Relaxed structures from a DFT study of randomly placed interstitial B atoms in Ir (Fm-3m); 2.9 per 100 lattice sites

They can include metastable forms, forms that only their symmetry keeps from distorting, and reference structures, such as a clean host or a free molecule. Many lattices were held, and may come from another functional. Learned potentials proposed many of the starting structures, and made any amorphous part.

A periodic cell (6 B and 208 Ir atoms), relaxed in PBEsol with the lattice free:
214
Lattice="3.8666 -9.6343 9.6342 3.8588 -7.7198 -11.5701 13.5039 5.777 0.0079" pbc="T T T"
Ir 3.868 -7.704 -11.437
Ir 5.803 -7.698 -9.642
Ir 7.72 -5.785 -9.618
Ir 13.515 -3.868 -9.613
Ir 17.365 -3.865 -9.637
Ir 9.626 -3.846 -9.613
Ir 15.44 -1.93 -9.607
Ir 11.582 -5.793 -9.5
Ir 9.66 -9.625 -7.705
Ir 5.803 -9.503 -7.709
Ir 3.866 -7.7 -7.714
Ir 7.74 -7.701 -7.702
Ir 11.588 -7.732 -7.696
Ir 5.795 -5.778 -7.71
Ir 9.643 -5.788 -7.698
Ir 13.519 -5.801 -7.697
Ir 17.237 -5.801 -7.702
Ir 7.714 -3.864 -7.708
Ir 11.574 -3.852 -7.697
Ir 15.431 -3.869 -7.702
Ir 13.485 -1.933 -7.71
Ir 15.434 0.011 -7.707
Ir 15.426 -1.932 -5.913
Ir 9.661 -11.559 -5.768
Ir 7.748 -9.622 -5.767
Ir 11.575 -9.636 -5.779
Ir 5.81 -7.697 -5.778
Ir 9.657 -7.708 -5.772
Ir 13.5 -7.722 -5.775
Ir 17.349 -7.734 -5.779
Ir 3.875 -5.766 -5.798
Ir 7.728 -5.783 -5.783
Ir 11.574 -5.794 -5.778
Ir 15.422 -5.803 -5.775
Ir 5.797 -3.863 -5.786
Ir 9.641 -3.863 -5.783
Ir 13.483 -3.879 -5.788
Ir 17.368 -3.863 -5.774
Ir 7.721 -1.939 -5.789
Ir 11.559 -1.939 -5.793
Ir 13.485 0.002 -5.8
Ir 5.801 -11.567 -5.651
Ir 9.664 -13.485 -3.855
Ir 11.57 -11.561 -3.853
Ir 15.219 -11.548 -3.873
Ir 5.806 -9.638 -3.85
Ir 9.658 -9.64 -3.853
Ir 13.481 -9.603 -3.851
Ir 3.993 -7.709 -3.857
Ir 7.729 -7.709 -3.854
Ir 11.569 -7.708 -3.853
Ir 5.802 -5.771 -3.859
Ir 9.644 -5.783 -3.861
Ir 13.484 -5.8 -3.852
Ir 3.884 -3.861 -3.858
Ir 7.724 -3.862 -3.863
Ir 11.56 -3.876 -3.856
Ir 5.8 -1.945 -3.863
Ir 9.642 -1.939 -3.863
Ir 13.368 -1.941 -3.856
B 15.431 -1.944 -3.855
Ir 7.723 -0.026 -3.869
Ir 11.569 -0.004 -3.862
Ir 15.438 0.116 -3.854
Ir 13.497 1.911 -3.874
Ir 7.741 -11.563 -3.847
Ir 17.353 -9.526 -3.838
Ir 15.422 -7.715 -3.849
Ir 19.296 -7.718 -3.836
Ir 17.371 -5.798 -3.835
Ir 15.427 -4.003 -3.846
Ir 9.677 -15.402 -1.916
Ir 7.734 -13.483 -1.911
Ir 11.573 -13.476 -1.925
Ir 15.418 -13.364 -1.92
Ir 5.801 -11.565 -1.928
Ir 9.654 -11.565 -1.931
Ir 13.471 -11.554 -1.907
Ir 7.731 -9.651 -1.937
Ir 11.577 -9.632 -1.928
Ir 15.414 -9.624 -1.908
Ir 19.299 -9.606 -1.88
Ir 5.794 -7.715 -1.926
Ir 9.662 -7.711 -1.942
Ir 13.503 -7.711 -1.922
Ir 17.364 -7.71 -1.901
Ir 3.876 -5.78 -1.92
Ir 7.729 -5.773 -1.94
Ir 11.574 -5.791 -1.928
Ir 15.434 -5.803 -1.907
Ir 1.949 -3.863 -1.919
Ir 5.801 -3.86 -1.937
Ir 9.646 -3.863 -1.939
Ir 13.488 -3.886 -1.912
Ir 17.376 -3.884 -1.909
Ir 3.88 -1.96 -1.935
Ir 7.719 -1.943 -1.947
Ir 11.569 -1.95 -1.918
Ir 5.783 -0.024 -1.942
Ir 9.662 -0.033 -1.946
Ir 13.494 -0.009 -1.918
Ir 11.59 1.895 -1.939
Ir 13.515 3.716 -1.929
Ir 17.381 -11.556 -1.782
Ir 15.432 -1.949 -1.798
Ir 7.73 -7.714 -0.136
Ir 7.732 -15.395 0.006
Ir 9.656 -13.49 0.004
Ir 7.726 -11.571 -0.019
Ir 11.576 -11.569 0
Ir 15.428 -11.56 0.022
Ir 5.784 -9.656 -0.019
Ir 9.671 -9.657 -0.019
Ir 13.505 -9.643 0.002
Ir 17.361 -9.623 0.02
Ir 3.867 -7.723 -0.014
Ir 11.59 -7.714 -0.016
Ir 15.435 -7.719 0.01
Ir 19.301 -7.706 0.011
Ir 5.786 -5.769 -0.019
Ir 9.663 -5.773 -0.018
Ir 13.509 -5.799 0.004
Ir 17.367 -5.798 0.007
Ir 3.876 -3.858 -0.01
Ir 7.721 -3.852 -0.02
Ir 11.574 -3.866 -0.001
Ir 15.434 -3.889 0.009
Ir 13.493 -1.951 0.006
Ir 1.953 -1.923 0.007
Ir 5.788 -1.936 -0.005
Ir 9.658 -1.946 -0.004
Ir 7.725 -0.133 -0.003
Ir 3.878 -0.007 0.022
Ir 11.581 -0.042 -0.001
Ir 15.43 -0.019 0.001
Ir 5.663 1.934 0.007
B 7.726 1.932 0.004
Ir 9.787 1.9 0.015
Ir 13.499 1.907 0.011
Ir 11.587 3.826 0.043
Ir 1.933 -3.859 1.798
Ir 7.73 -13.489 1.922
Ir 5.785 -11.574 1.918
Ir 9.668 -11.577 1.926
Ir 13.509 -11.571 1.931
Ir 7.729 -9.773 1.921
Ir 11.595 -9.66 1.917
Ir 15.426 -9.644 1.929
Ir 5.667 -7.72 1.921
B 7.729 -7.711 1.921
Ir 9.79 -7.718 1.923
Ir 13.51 -7.721 1.922
Ir 17.366 -7.714 1.925
Ir 3.868 -5.785 1.908
Ir 11.586 -5.778 1.921
Ir 15.435 -5.796 1.923
Ir 7.72 -5.65 1.922
Ir 9.66 -3.853 1.922
Ir 13.505 -3.871 1.921
Ir 17.358 -3.883 1.926
Ir 5.78 -3.846 1.908
Ir 3.881 -1.907 1.92
Ir 7.721 -1.933 1.943
Ir 11.573 -1.943 1.923
Ir 15.431 -1.947 1.91
Ir 5.794 -0.007 1.945
Ir 9.66 -0.028 1.947
Ir 13.492 -0.029 1.916
Ir 11.581 1.909 1.944
Ir 5.799 -13.492 3.827
Ir 13.512 -9.65 3.845
Ir 3.862 -7.709 3.85
Ir 15.434 -7.727 3.839
Ir 13.507 -5.802 3.837
Ir 17.368 -5.808 3.842
Ir 11.566 -3.857 3.844
Ir 15.429 -3.871 3.836
Ir 13.485 -1.935 3.845
Ir 15.429 -0.127 3.846
Ir 7.738 -11.577 3.858
Ir 5.793 -9.659 3.856
Ir 9.679 -9.659 3.859
Ir 11.591 -7.719 3.855
Ir 5.783 -5.777 3.864
Ir 9.655 -5.769 3.855
B 1.936 -3.843 3.859
Ir 3.995 -3.84 3.856
Ir 7.709 -3.848 3.864
Ir 9.638 -1.933 3.859
Ir 11.569 -0.018 3.859
Ir 7.726 -7.711 3.978
Ir 13.519 -7.732 5.749
Ir 15.443 -5.826 5.739
Ir 13.493 -3.865 5.659
Ir 17.368 -3.872 5.656
Ir 5.82 -11.589 5.76
Ir 7.745 -9.661 5.758
Ir 5.793 -7.699 5.778
Ir 9.652 -7.717 5.773
Ir 3.875 -5.786 5.785
Ir 7.714 -5.767 5.787
Ir 11.556 -5.784 5.762
Ir 9.617 -3.845 5.754
Ir 11.55 -1.914 5.771
Ir 15.43 -1.911 5.772
Ir 11.575 -7.728 7.571
B 3.995 -9.638 7.707
Ir 5.993 -9.646 7.705
Ir 7.728 -7.686 7.7
Ir 3.873 -7.581 7.723
Ir 13.526 -5.921 7.69
Ir 9.621 -5.783 7.693
B 13.358 -3.87 7.726
Ir 15.433 -3.86 7.718

A periodic cell (6 B and 208 Ir atoms), relaxed in PBEsol with the lattice free:
214
Lattice="3.8534 -7.712 -11.5709 -11.5716 3.8584 -7.7194 7.7136 11.5742 -3.8589" pbc="T T T"
Ir -2.047 3.849 -21.194
Ir 0.009 5.924 -21.221
Ir -5.78 -1.925 -19.293
Ir -3.862 -0.01 -19.289
Ir -1.951 1.906 -19.269
Ir -3.85 3.846 -19.259
Ir -1.931 5.789 -19.262
Ir 1.938 5.806 -19.28
Ir 0.001 7.729 -19.284
Ir -0.006 3.863 -19.164
Ir -5.771 -3.841 -17.363
Ir -7.704 -1.918 -17.361
Ir -3.871 -1.919 -17.373
Ir -5.79 0.003 -17.352
Ir -1.954 0.005 -17.373
Ir -3.873 1.926 -17.35
Ir -0.016 1.94 -17.365
Ir 3.84 1.957 -17.39
Ir 1.925 3.868 -17.36
Ir 5.778 3.872 -17.384
Ir -0.007 5.8 -17.351
Ir 3.845 5.789 -17.365
Ir 1.918 7.711 -17.369
Ir -0.013 9.654 -17.374
Ir -1.949 3.859 -17.348
Ir -3.847 5.773 -17.331
Ir -1.926 7.723 -17.348
Ir -0.028 0.017 -15.572
Ir 1.919 9.647 -15.566
Ir -1.966 -1.92 -15.457
Ir 1.916 -1.815 -15.455
Ir -3.874 0.006 -15.453
Ir 3.745 0.028 -15.456
Ir 5.785 2.062 -15.459
Ir 3.853 7.707 -15.451
Ir -3.867 -3.853 -15.441
Ir -0.165 -3.862 -15.449
Ir -5.791 -1.925 -15.438
Ir -7.71 0.007 -15.434
B 5.803 0.003 -15.44
Ir -5.795 1.94 -15.429
Ir -1.958 1.954 -15.443
Ir 1.924 1.969 -15.449
Ir -3.871 3.861 -15.418
Ir -0.014 3.872 -15.439
Ir 3.837 3.878 -15.441
Ir 7.736 3.875 -15.431
Ir -5.791 5.775 -15.415
Ir -1.943 5.793 -15.422
Ir 1.919 5.793 -15.445
Ir 5.778 5.804 -15.439
Ir -3.852 7.718 -15.423
Ir -0.023 7.708 -15.442
Ir -1.936 9.651 -15.45
Ir 5.792 3.887 -13.618
Ir -0.019 -5.797 -13.491
Ir -1.959 -3.864 -13.498
Ir -0.021 -2.06 -13.483
Ir -3.864 -1.936 -13.518
Ir 3.861 -1.948 -13.468
Ir -5.793 0.015 -13.515
Ir -2.069 0.009 -13.515
B -0.007 0.001 -13.504
Ir 2.055 0.007 -13.476
Ir -7.715 1.933 -13.507
Ir -3.877 1.947 -13.508
Ir 7.74 1.945 -13.5
Ir 3.842 1.955 -13.5
Ir -0.012 2.066 -13.504
Ir -5.793 3.857 -13.491
Ir -1.953 3.868 -13.502
Ir 1.923 3.877 -13.514
Ir 9.651 3.876 -13.509
Ir -3.866 5.785 -13.499
Ir -0.028 5.787 -13.502
Ir 3.85 5.812 -13.517
Ir 7.735 5.814 -13.51
Ir 1.911 7.591 -13.496
Ir -5.79 7.707 -13.508
Ir -1.944 7.704 -13.502
Ir 5.795 7.72 -13.515
Ir -3.86 9.634 -13.516
Ir -0.137 9.65 -13.508
B 1.924 9.651 -13.503
Ir -1.926 11.595 -13.523
Ir 5.789 -0.019 -13.375
Ir 1.936 -3.872 -13.347
Ir -3.858 11.581 -11.716
Ir 1.937 -5.795 -11.556
Ir 3.878 -3.864 -11.551
Ir -1.944 -1.941 -11.572
Ir -7.728 0.019 -11.593
Ir -3.851 0.016 -11.579
Ir -9.641 1.932 -11.583
Ir -5.79 1.935 -11.591
Ir -1.941 1.947 -11.562
Ir 1.93 1.933 -11.55
Ir -7.716 3.858 -11.582
Ir -3.859 3.86 -11.578
Ir -0.007 3.865 -11.558
Ir 3.728 3.868 -11.569
B 5.792 3.88 -11.553
Ir 7.855 3.871 -11.565
Ir -5.789 5.776 -11.58
Ir -1.935 5.78 -11.577
Ir 1.918 5.797 -11.557
Ir 9.655 5.809 -11.574
Ir 5.793 5.933 -11.578
Ir -3.867 7.701 -11.594
Ir -0.019 7.7 -11.56
Ir 3.855 7.716 -11.555
Ir 7.738 7.731 -11.57
Ir -5.791 9.611 -11.595
Ir -1.931 9.636 -11.579
Ir -0.008 11.6 -11.58
Ir -1.914 13.531 -11.598
Ir -0.01 -3.864 -11.548
Ir 5.789 -1.954 -11.548
Ir 1.944 -1.935 -11.532
Ir 3.847 -0.006 -11.533
Ir 5.786 1.82 -11.541
Ir 0 0.002 -11.437
Ir 1.929 9.651 -11.44
Ir -7.721 1.943 -9.656
Ir -3.848 1.937 -9.652
Ir -9.639 3.857 -9.662
Ir -5.784 3.861 -9.658
Ir -1.928 3.864 -9.652
Ir -7.71 5.77 -9.65
Ir -3.859 5.779 -9.659
Ir -0.001 5.784 -9.651
Ir -5.797 7.692 -9.652
Ir -1.926 7.703 -9.659
Ir -3.864 9.504 -9.652
B -3.845 11.57 -9.655
Ir 0.004 13.524 -9.652
Ir 1.94 -3.852 -9.631
Ir -3.729 -1.921 -9.638
Ir 0.008 -1.933 -9.626
Ir 3.861 -1.928 -9.619
Ir -1.93 0.016 -9.633
Ir 1.939 -0.002 -9.619
Ir 5.782 -0.005 -9.615
Ir -5.785 0.14 -9.647
Ir 0.002 1.94 -9.633
Ir 3.839 1.916 -9.61
Ir 1.925 3.861 -9.631
Ir 3.849 5.797 -9.632
Ir 7.727 5.804 -9.631
Ir 1.926 7.709 -9.643
Ir 5.793 7.729 -9.633
Ir -7.701 9.606 -9.631
Ir -0.011 9.63 -9.644
Ir 3.871 9.65 -9.638
Ir -1.793 11.576 -9.648
Ir 1.921 11.587 -9.641
Ir 5.786 3.855 -9.5
Ir -1.918 -1.926 -7.696
Ir 1.934 -1.922 -7.705
Ir -3.842 0.014 -7.704
Ir 0.004 0 -7.707
Ir 3.855 0.003 -7.693
Ir -5.786 1.946 -7.717
Ir -1.927 1.923 -7.721
Ir 1.929 1.927 -7.702
Ir -11.557 3.867 -7.731
Ir -7.716 3.868 -7.725
Ir -3.868 3.861 -7.736
Ir 0.01 3.856 -7.727
Ir 3.842 3.853 -7.706
Ir -5.793 5.784 -7.734
Ir -1.931 5.792 -7.742
Ir 1.929 5.774 -7.728
Ir 5.788 5.803 -7.717
Ir -3.863 7.705 -7.72
Ir -0.014 7.712 -7.737
Ir 3.875 7.72 -7.73
Ir 7.715 7.726 -7.723
Ir -1.925 9.626 -7.719
Ir 1.93 9.655 -7.729
Ir 5.792 9.652 -7.722
Ir -0.003 11.578 -7.708
Ir 3.843 11.571 -7.72
Ir 1.909 13.488 -7.719
Ir -1.937 3.856 -5.921
Ir 1.931 7.722 -5.932
Ir 1.935 -3.85 -5.792
Ir 0.01 -1.927 -5.787
Ir -1.925 -0.008 -5.795
Ir 1.931 -0.005 -5.784
Ir -3.877 1.918 -5.801
Ir 0.009 1.911 -5.804
Ir 3.855 1.925 -5.779
Ir 1.932 3.846 -5.804
Ir -5.801 3.863 -5.821
Ir -3.88 5.789 -5.826
Ir 0.004 5.79 -5.826
Ir 3.87 5.773 -5.809
Ir -1.93 7.724 -5.825
Ir 5.787 7.721 -5.817
Ir 3.874 9.66 -5.814
Ir 7.719 9.662 -5.798
Ir 5.788 11.576 -5.777
Ir 0.017 -0.01 -3.864
Ir -1.93 1.788 -3.859
Ir 1.936 1.908 -3.856
Ir 0.105 3.83 -3.858
Ir 3.872 3.834 -3.858
Ir 1.949 5.656 -3.856
Ir 3.999 7.712 -3.879
Ir 5.791 9.677 -3.877
B -1.962 3.84 -3.847
Ir 0.012 1.905 -1.912
Ir 1.933 3.84 -1.91

A periodic cell (6 B and 208 Ir atoms), relaxed in PBEsol with the lattice free:
214
Lattice="-0.0004 11.5711 -7.7162 -0.0047 -7.7118 -11.5707 -15.4317 -0.0026 -0.0046" pbc="T T T"
Ir -0.025 3.859 -19.277
Ir -11.57 1.921 -17.361
Ir -7.721 1.927 -17.356
Ir -3.877 1.919 -17.358
Ir -0.005 1.93 -17.364
Ir -13.504 3.829 -17.36
Ir -9.638 3.85 -17.367
Ir -5.8 3.847 -17.374
Ir -1.952 3.846 -17.375
Ir -13.498 5.763 -15.572
Ir -13.504 1.912 -15.454
Ir -3.88 3.838 -15.47
Ir -0.029 3.813 -15.46
Ir -5.818 5.766 -15.459
Ir -1.972 5.768 -15.497
Ir -13.506 -1.915 -15.438
Ir -9.64 -1.926 -15.429
Ir -5.795 -1.93 -15.423
Ir -11.573 0 -15.43
Ir -7.721 -0.003 -15.425
Ir -3.871 -0.007 -15.43
Ir -0.007 -0.007 -15.437
Ir -9.645 1.921 -15.433
Ir -5.8 1.921 -15.435
Ir -1.944 1.908 -15.445
Ir -11.556 3.831 -15.446
Ir -7.726 3.847 -15.443
Ir -9.633 5.781 -15.445
Ir -13.506 -3.855 -13.644
Ir -0.121 5.777 -13.647
Ir -9.636 -3.852 -13.523
Ir -5.795 -3.86 -13.505
Ir -1.949 -3.856 -13.517
Ir -11.56 -1.915 -13.52
Ir -7.716 -1.935 -13.508
Ir -3.87 -1.939 -13.512
Ir -0.021 -1.91 -13.519
Ir -13.503 -0.006 -13.524
Ir -9.646 -0.007 -13.504
Ir -5.795 -0.02 -13.508
Ir -1.94 -0.006 -13.517
Ir -11.563 1.91 -13.505
Ir -7.735 1.921 -13.513
Ir -3.865 1.916 -13.523
Ir -0.017 1.904 -13.526
Ir -13.497 3.72 -13.517
Ir -9.642 3.836 -13.507
Ir -1.952 3.813 -13.544
Ir -5.822 3.854 -13.519
Ir -3.891 5.64 -13.533
B -13.475 5.797 -13.522
Ir -11.42 5.787 -13.502
Ir -7.732 5.772 -13.508
Ir -5.943 7.713 -13.498
Ir -5.8 1.922 -11.711
Ir -15.423 7.853 -11.683
Ir -13.503 -5.918 -11.572
Ir -9.633 -5.8 -11.585
Ir -5.799 -5.786 -11.59
Ir -1.952 -5.793 -11.582
B -13.506 -3.858 -11.586
Ir -11.44 -3.86 -11.585
Ir -7.718 -3.867 -11.587
Ir -3.872 -3.859 -11.584
Ir -0.14 -3.854 -11.587
Ir -9.638 -1.927 -11.578
Ir -5.795 -1.946 -11.6
Ir -1.94 -1.916 -11.588
Ir -13.504 -1.796 -11.581
Ir -11.561 -0.001 -11.576
Ir -7.732 -0.026 -11.592
Ir -3.855 -0.021 -11.602
Ir -0.014 0.008 -11.583
Ir -13.484 1.908 -11.565
Ir -9.648 1.92 -11.587
Ir -1.945 1.91 -11.597
Ir -0.007 3.705 -11.575
Ir -11.544 3.82 -11.551
Ir -3.873 3.844 -11.579
Ir -7.737 3.868 -11.583
Ir -5.822 5.777 -11.572
Ir -2.078 5.772 -11.569
B -0.023 5.769 -11.575
Ir -11.527 7.75 -11.567
Ir -13.372 5.771 -11.45
Ir -9.634 5.789 -11.549
Ir -7.726 7.722 -11.547
Ir -3.906 7.737 -11.443
Ir -7.719 -5.791 -9.66
Ir -3.887 -5.799 -9.668
Ir -0.032 -5.802 -9.651
Ir -5.81 -3.862 -9.669
Ir -1.941 -3.854 -9.658
Ir -7.732 -1.944 -9.654
Ir -3.853 -1.921 -9.664
Ir -5.795 -0.135 -9.657
Ir -1.923 -0.004 -9.659
Ir -11.545 -5.809 -9.644
Ir -9.634 -3.865 -9.644
Ir -11.556 -1.91 -9.639
Ir -0.01 -1.9 -9.65
Ir -13.5 0.011 -9.636
Ir -9.647 -0.018 -9.646
Ir -15.427 1.92 -9.632
Ir -11.564 1.916 -9.636
Ir -7.852 1.92 -9.643
B -5.794 1.927 -9.646
Ir -3.735 1.916 -9.645
Ir -13.463 3.809 -9.61
Ir -1.953 3.839 -9.616
Ir -9.64 3.868 -9.63
Ir -5.805 3.988 -9.632
Ir -11.521 5.772 -9.594
Ir -7.736 5.799 -9.631
Ir -3.87 5.773 -9.615
B -15.404 7.735 -9.614
Ir -13.339 7.735 -9.622
Ir -9.635 7.726 -9.63
Ir -5.82 7.718 -9.618
Ir -2.05 7.725 -9.61
Ir -7.72 9.648 -9.636
Ir -11.55 9.672 -9.639
Ir -3.878 9.67 -9.632
Ir -15.428 9.791 -9.64
Ir -13.495 -3.84 -9.532
Ir -15.427 5.655 -9.509
Ir -3.88 -3.858 -7.859
Ir -0.027 -3.812 -7.76
Ir -7.721 -3.864 -7.742
Ir -11.536 -3.842 -7.73
Ir -13.492 -1.895 -7.738
Ir -9.64 -1.928 -7.716
Ir -5.81 -1.92 -7.718
Ir -1.924 -1.889 -7.747
Ir -15.423 0.023 -7.726
Ir -11.57 0.007 -7.71
Ir -7.737 -0.012 -7.702
Ir -3.85 -0.005 -7.718
Ir -13.493 1.923 -7.704
Ir -9.652 1.929 -7.698
Ir -1.924 1.929 -7.697
Ir -15.423 3.812 -7.669
Ir -11.561 3.851 -7.697
Ir -7.731 3.875 -7.693
Ir -3.861 3.867 -7.688
Ir -13.465 5.758 -7.682
Ir -9.631 5.793 -7.695
Ir -5.799 5.792 -7.683
Ir -1.955 5.761 -7.675
Ir -11.552 7.718 -7.684
Ir -7.717 7.716 -7.702
Ir -3.88 7.708 -7.69
Ir -9.636 9.642 -7.712
Ir -5.796 9.638 -7.71
Ir -13.483 9.657 -7.705
Ir -1.95 9.652 -7.693
Ir -5.792 1.934 -7.581
Ir -15.43 7.704 -7.569
B -3.895 -3.863 -5.795
Ir -9.627 -3.838 -5.785
Ir -1.844 -3.801 -5.834
Ir -13.474 -3.702 -5.816
Ir -11.54 -1.909 -5.79
Ir -7.728 -1.913 -5.782
Ir -0.002 -1.856 -5.823
Ir -3.871 -1.791 -5.783
Ir -13.489 0.015 -5.79
Ir -9.647 0.011 -5.783
Ir -5.806 0.004 -5.774
Ir -1.919 0.028 -5.785
Ir -15.426 1.927 -5.779
Ir -11.571 1.937 -5.786
Ir -7.728 1.94 -5.776
Ir -3.852 1.937 -5.772
Ir -1.932 3.847 -5.77
Ir -13.493 3.856 -5.773
Ir -9.645 3.864 -5.78
Ir -5.791 3.872 -5.779
Ir -11.561 5.788 -5.778
Ir -7.716 5.791 -5.768
Ir -3.868 5.785 -5.766
Ir -0.001 5.759 -5.774
Ir -13.484 7.704 -5.778
Ir -9.638 7.715 -5.776
Ir -5.794 7.713 -5.78
Ir -1.95 7.705 -5.774
Ir -13.455 -1.886 -3.86
Ir -9.631 -1.914 -3.856
Ir -1.949 -1.873 -3.855
Ir -15.426 0.018 -3.876
Ir -11.557 0.018 -3.864
Ir -7.723 0.014 -3.855
Ir -13.498 1.923 -3.863
Ir -9.637 1.938 -3.862
Ir -5.794 1.938 -3.859
Ir -1.935 1.935 -3.854
Ir -11.555 3.86 -3.868
Ir -7.712 3.863 -3.855
Ir -3.865 3.857 -3.854
Ir -0.016 3.859 -3.859
Ir -1.938 5.779 -3.859
Ir -5.817 -1.903 -3.836
Ir -3.87 0.02 -3.837
Ir -13.48 0.012 -1.949
Ir -9.63 0.003 -1.931
Ir -5.797 0.007 -1.925
Ir -1.954 0.014 -1.92
Ir -11.554 1.919 -1.947
Ir -7.709 1.933 -1.943
Ir -3.872 1.934 -1.937
Ir -0.013 1.918 -1.939
Ir -11.547 -0.006 -0.007
Ir -7.712 -0.001 -0.006
Ir -3.875 0.002 -0.005
